Relaxed crystal structures

ThVN3 (Pm-3m), relaxed in r2SCAN:
{"group": "Pm-3m", "cell": {"a": 3.848}, "sites": [["Th", "1a", 0, 0, 0], ["V", "1b", 0.5, 0.5, 0.5], ["N", "3c", 0, 0.5, 0.5]]}

ThVN3 (R3m), relaxed in r2SCAN:
{"group": "R3m", "cell": {"a": 5.47, "c": 6.869}, "sites": [["Th", "3a", 0, 0, 0.035], ["V", "3a", 0, 0, 0.5281], ["N", "9b", 0.1644, 0.3288, 0.3106]]}

ThVN3 (R3c), relaxed in r2SCAN:
{"group": "R3c", "cell": {"a": 5.523, "c": 13.516}, "sites": [["Th", "6a", 0, 0, 0], ["V", "6a", 0, 0, 0.2507], ["N", "18b", 0.436, -0.0022, 0.9765]]}

ThNbB4 (Cmmm), relaxed in r2SCAN:
{"group": "Cmmm", "cell": {"a": 7.599, "b": 9.739, "c": 3.829}, "sites": [["Th", "4i", 0, 0.3007, 0], ["Nb", "4g", 0.1706, 0, 0], ["B", "4j", 0, 0.0905, 0.5], ["B", "4h", 0.3741, 0, 0.5], ["B", "8q", 0.2221, 0.1573, 0.5]]}

Th2WSiN6 (R-3), relaxed in r2SCAN:
{"group": "R-3", "cell": {"a": 5.483, "c": 13.26}, "sites": [["Th", "6c", 0, 0, 0.2511], ["W", "3a", 0, 0, 0], ["Si", "3b", 0, 0, 0.5], ["N", "18f", 0.4407, -0.0102, 0.2479]]}

Th2TiWN6 (R3), relaxed in r2SCAN:
{"group": "R3", "cell": {"a": 5.646, "c": 13.752}, "sites": [["Th", "3a", 0, 0, 0], ["Th", "3a", 0, 0, 0.4959], ["W", "3a", 0, 0, 0.2417], ["Ti", "3a", 0, 0, 0.7419], ["N", "9b", 0.4275, 0.0002, 0.9732], ["N", "9b", -0.0098, 0.5728, 0.4729]]}

AlTh2ON3 (I4mm), relaxed in r2SCAN:
{"group": "I4mm", "cell": {"a": 3.811, "c": 12.651}, "sites": [["Th", "2a", 0, 0, 0.35], ["Th", "2a", 0, 0, 0.6193], ["Al", "2a", 0, 0, -0.0074], ["N", "4b", 0, 0.5, -0.0238], ["N", "2a", 0, 0, 0.1565], ["O", "2a", 0, 0, 0.8008]]}

ThBe2C2 (I4/mcm), relaxed in r2SCAN:
{"group": "I4/mcm", "cell": {"a": 5.889, "c": 7.035}, "sites": [["Th", "4a", 0, 0, 0.25], ["Be", "8h", 0.3835, 0.8835, 0], ["C", "8h", 0.1779, 0.6779, 0]]}
